Relaxed structures: P4mm BaTiO3(100) on Cmcm Sr3Sn2O7(100)

2 cells of BaTiO3(100) on 1 of Sr3Sn2O7(100), with [01-1] along [001]; the film is strained by +2.5% and +0.4% in the plane and −0.7% along its normal. The learned potential PET-MAD placed the film on the substrate, for up to three pairs of terminations. DFT then relaxed up to 6 Å on each side of the interface, with the rest of the substrate held and the rest of the film rigid, and the same atoms of each slab alone.

The interface (10 Ba, 58 O, 8 Sn, 12 Sr and 10 Ti atoms), relaxed in r2SCAN+rVV10:
98
Lattice="5.7091 0 0 0 5.7909 0 0 0 51.2" pbc="T T F"
O 1.438 1.78 6.653
O 4.27 4.007 6.653
Sr 4.271 1.554 6.873
Sr 1.43 4.234 6.874
O 5.701 0.005 8.397
O 2.845 5.782 8.41
Sn 1.426 1.437 8.651
Sn 4.282 4.35 8.652
O 0.005 2.9 8.961
O 2.86 2.887 8.969
O 1.421 1.052 10.671
Sr 4.281 1.466 10.681
Sr 1.431 4.325 10.68
O 4.282 4.738 10.67
O 0 2.896 12.391
O 2.854 2.896 12.391
Sn 1.427 1.442 12.687
Sn 4.282 4.349 12.687
O 0 0 12.929
O 2.854 0 12.929
Sr 4.282 1.51 14.502
Sr 1.427 4.281 14.502
O 1.427 1.758 14.713
O 4.282 4.033 14.713
O 4.282 1.137 16.885
O 1.427 4.654 16.885
Sr 1.427 1.386 17.097
Sr 4.282 4.405 17.097
O 0 2.896 18.669
O 2.854 2.896 18.669
Sn 4.282 1.453 18.912
Sn 1.427 4.338 18.912
O 0 0 19.207
O 2.854 0 19.207
Sr 1.37 1.438 20.946
O 4.335 1.819 20.927
O 1.482 3.972 20.927
Sr 4.224 4.354 20.946
O 2.675 0.208 22.725
O 5.53 5.582 22.725
Sn 4.314 1.461 22.934
Sn 1.459 4.33 22.935
O 0.258 2.664 23.174
O 3.111 3.127 23.175
O 4.239 1.205 24.956
Sr 1.592 1.438 24.981
Sr 4.448 4.349 24.981
O 1.382 4.588 24.957
O 5.708 2.839 26.739
O 2.85 2.947 26.741
Ti 4.502 1.413 26.846
Ti 1.648 4.365 26.846
O 0.02 0.039 26.918
O 2.882 5.747 26.915
Ba 1.531 1.422 28.821
O 4.324 1.518 28.823
O 1.47 4.321 28.819
Ba 4.386 4.294 28.819
O 0.031 0.064 30.774
O 2.964 0.057 30.777
Ti 4.356 1.293 30.788
O 0.109 2.95 30.804
O 2.886 2.958 30.802
Ti 1.502 4.182 30.792
Ba 1.501 1.379 32.756
O 4.345 1.494 32.755
Ba 4.356 4.275 32.756
O 1.491 4.39 32.755
O 0.029 0.076 34.73
O 2.963 0.063 34.731
Ti 4.355 1.282 34.733
O 0.109 2.959 34.731
O 2.884 2.972 34.73
Ti 1.501 4.177 34.733
Ba 1.501 1.379 36.706
O 4.345 1.494 36.705
Ba 4.356 4.275 36.706
O 1.491 4.39 36.705
O 0.029 0.076 38.68
O 2.963 0.063 38.681
Ti 4.355 1.282 38.683
O 0.109 2.959 38.681
O 2.884 2.972 38.68
Ti 1.501 4.177 38.683
Ba 1.5 1.379 40.629
O 4.348 1.497 40.637
Ba 4.354 4.275 40.629
O 1.493 4.392 40.637
O 0.035 0.036 42.648
O 2.955 0.036 42.648
O 0.1 2.931 42.648
O 2.89 2.931 42.648
Ti 4.353 1.315 42.664
Ti 1.498 4.211 42.664
Ba 1.502 1.363 44.482
O 4.347 1.503 44.54
Ba 4.356 4.259 44.482
O 1.493 4.399 44.54

The strained slab of P4mm BaTiO3(100) alone (10 Ba, 30 O and 10 Ti atoms), relaxed in r2SCAN+rVV10:
50
Lattice="5.7091 0 0 0 5.7909 0 0 0 30.72" pbc="T T F"
O 0.013 0.135 6.519
O 2.97 0.135 6.518
O 0.115 3.03 6.518
O 2.868 3.03 6.519
Ti 4.346 1.295 6.629
Ti 1.491 4.19 6.629
Ba 1.491 1.397 8.397
Ba 4.346 4.292 8.397
O 4.345 1.502 8.488
O 1.491 4.398 8.488
O 0.022 0.07 10.462
O 2.96 0.069 10.461
Ti 4.346 1.28 10.478
O 0.105 2.965 10.461
O 2.876 2.966 10.462
Ti 1.491 4.176 10.478
Ba 1.495 1.382 12.426
O 4.34 1.497 12.424
Ba 4.35 4.277 12.426
O 1.485 4.392 12.424
O 0.023 0.078 14.4
O 2.958 0.066 14.4
Ti 4.349 1.284 14.403
O 0.103 2.961 14.4
O 2.878 2.974 14.4
Ti 1.495 4.179 14.403
Ba 1.495 1.382 16.376
O 4.34 1.497 16.374
Ba 4.35 4.277 16.376
O 1.485 4.392 16.374
O 0.023 0.078 18.35
O 2.878 2.974 18.35
O 2.958 0.066 18.35
Ti 4.349 1.284 18.353
O 0.103 2.961 18.35
Ti 1.495 4.179 18.353
Ba 1.494 1.381 20.299
O 4.342 1.499 20.306
Ba 4.348 4.277 20.299
O 1.488 4.394 20.306
O 0.03 0.038 22.317
O 2.949 0.038 22.317
Ti 4.347 1.317 22.333
O 0.095 2.933 22.317
O 2.884 2.933 22.317
Ti 1.492 4.213 22.333
Ba 1.496 1.365 24.152
O 4.342 1.505 24.21
Ba 4.351 4.261 24.152
O 1.487 4.401 24.21
